Relaxed structures: ZrSe2 on Mo0.5W0.5Se2

In the stack, the two sheets are strained by up to about 3% to share a cell.

The stack (Mo8Se58W8Zr13), relaxed in r2SCAN+rVV10:
87
Lattice="13.4601 0 0 6.7301 11.6575 0 0 0 23.9198" pbc="T T F"
Se 3.365 1.946 7.023
Se 6.73 1.945 7.024
Se 10.094 1.945 7.023
Se 13.459 1.946 7.022
Se 5.048 4.854 7.02
Se 8.413 4.854 7.02
Se 11.777 4.855 7.021
Se 15.142 4.855 7.021
Se 6.731 7.773 7.021
Se 10.096 7.774 7.023
Se 13.46 7.774 7.024
Se 16.825 7.773 7.023
Se 8.413 10.684 7.017
Se 11.778 10.684 7.02
Se 15.142 10.683 7.02
Se 18.507 10.683 7.017
W 5.048 2.922 8.666
W 8.412 2.922 8.666
W 11.775 2.922 8.664
W 15.141 2.922 8.664
Mo 3.365 5.82 8.666
Mo 6.731 5.821 8.663
Mo 10.096 5.823 8.666
Mo 13.459 5.822 8.666
W 15.144 8.749 8.666
W 18.508 8.748 8.66
W 8.414 8.751 8.66
W 11.779 8.752 8.665
Mo 16.824 11.65 8.662
Mo 6.729 11.651 8.659
Mo 10.096 11.653 8.661
Mo 13.461 11.651 8.666
Se 3.361 1.948 10.303
Se 6.729 1.946 10.31
Se 10.094 1.942 10.304
Se 13.455 1.944 10.3
Se 5.05 4.854 10.312
Se 8.414 4.856 10.311
Se 11.777 4.855 10.313
Se 15.139 4.854 10.314
Se 6.735 7.775 10.297
Se 10.098 7.78 10.304
Se 13.461 7.775 10.31
Se 16.829 7.771 10.305
Se 8.412 10.687 10.297
Se 11.776 10.687 10.309
Se 15.145 10.68 10.311
Se 18.508 10.679 10.299
Se 8.075 0.471 13.757
Se 4.454 1.363 13.76
Se 14.293 2.265 13.763
Se 10.665 3.161 13.758
Se 7.038 4.055 13.756
Se 3.417 4.954 13.756
Se 13.253 5.849 13.754
Se 9.627 6.741 13.76
Se 5.998 7.643 13.766
Se 15.838 8.541 13.758
Se 12.218 9.434 13.758
Se 8.596 10.329 13.769
Se 18.428 11.234 13.768
Zr 0.311 0.171 15.351
Zr 10.146 1.068 15.353
Zr 6.523 1.963 15.354
Zr 2.9 2.861 15.354
Zr 12.735 3.758 15.353
Zr 9.112 4.654 15.353
Zr 5.487 5.55 15.354
Zr 15.323 6.446 15.351
Zr 11.699 7.344 15.351
Zr 8.075 8.24 15.354
Zr 17.91 9.137 15.353
Zr 14.289 10.035 15.353
Zr 10.664 10.93 15.354
Se 2.381 0.769 16.948
Se 12.217 1.665 16.946
Se 8.593 2.561 16.947
Se 4.97 3.458 16.947
Se 14.806 4.356 16.947
Se 11.183 5.251 16.947
Se 7.558 6.147 16.948
Se 17.393 7.045 16.947
Se 13.77 7.941 16.946
Se 10.147 8.837 16.948
Se 6.522 9.735 16.947
Se 16.358 10.632 16.948
Se 12.735 11.528 16.947
